Relaxed structures: MoS2 on PtTe2

In the stack, the two sheets are strained by up to about 3% to share a cell.

The stack (Mo19Pt12S38Te24), relaxed in r2SCAN+rVV10:
93
Lattice="13.7781 0 0 -6.8891 11.9322 0 0 0 23.4891" pbc="T T F"
Te 2.296 -0.001 7.008
Te 9.185 0 7.01
Te -1.146 1.99 7.009
Te 5.741 1.987 7.01
Te 2.298 3.977 7.009
Te 9.186 3.978 7.011
Te -1.147 5.966 7.009
Te 5.74 5.967 7.01
Te -4.594 7.955 7.009
Te 2.296 7.955 7.009
Te -1.15 9.942 7.009
Te 5.74 9.946 7.008
Pt 0 0 8.408
Pt 3.444 1.988 8.407
Pt 10.335 1.988 8.407
Pt 0.002 3.978 8.407
Pt 6.888 3.977 8.407
Pt -3.443 5.968 8.407
Pt 3.443 5.967 8.407
Pt 0.001 7.955 8.407
Pt 6.887 7.957 8.407
Pt -3.445 9.944 8.408
Pt 3.444 9.943 8.407
Pt 0 11.93 8.407
Te 1.151 1.988 9.805
Te 8.038 1.982 9.794
Te -2.288 3.981 9.796
Te 4.586 3.975 9.799
Te 1.15 5.969 9.805
Te 8.034 5.972 9.793
Te -2.294 7.96 9.802
Te 4.587 7.957 9.803
Te -5.743 9.948 9.804
Te 1.149 9.939 9.805
Te -2.298 11.927 9.803
Te 4.597 11.93 9.802
S 10.456 0.594 13.374
S 5.026 1.224 13.373
S -0.42 1.845 13.369
S 7.921 2.478 13.389
S 2.489 3.102 13.367
S 10.817 3.727 13.384
S 5.395 4.36 13.38
S -0.057 4.982 13.367
S 8.29 5.607 13.389
S 2.853 6.24 13.363
S -2.594 6.862 13.374
S 5.756 7.493 13.372
S 0.31 8.123 13.361
S 8.65 8.746 13.373
S 3.211 9.383 13.362
S -2.229 10.007 13.365
S 6.11 10.638 13.366
S 0.67 11.271 13.368
S -4.765 11.892 13.365
Mo 0.31 0.17 14.928
Mo 8.647 0.799 14.938
Mo 3.211 1.426 14.93
Mo 11.549 2.053 14.937
Mo 6.11 2.684 14.943
Mo 0.673 3.309 14.929
Mo 3.575 4.567 14.931
Mo -1.866 5.192 14.937
Mo 6.477 5.823 14.943
Mo 1.036 6.449 14.925
Mo 9.375 7.077 14.94
Mo 3.937 7.706 14.927
Mo -1.502 8.333 14.928
Mo 6.837 8.963 14.932
Mo 1.397 9.591 14.925
Mo -4.041 10.217 14.929
Mo 4.297 10.847 14.929
Mo -1.142 11.475 14.93
Mo 9.011 3.937 14.95
S 10.462 0.586 16.495
S 5.021 1.214 16.495
S -0.413 1.844 16.492
S 7.922 2.468 16.503
S 2.485 3.101 16.49
S 10.828 3.727 16.501
S 5.384 4.359 16.499
S -0.051 4.985 16.491
S 8.288 5.615 16.504
S 2.848 6.242 16.489
S -2.588 6.869 16.494
S 5.746 7.5 16.494
S 0.314 8.124 16.487
S 8.65 8.755 16.494
S 3.209 9.38 16.487
S -2.227 10.008 16.49
S 6.109 10.64 16.49
S 0.671 11.262 16.491
S -4.766 11.892 16.49
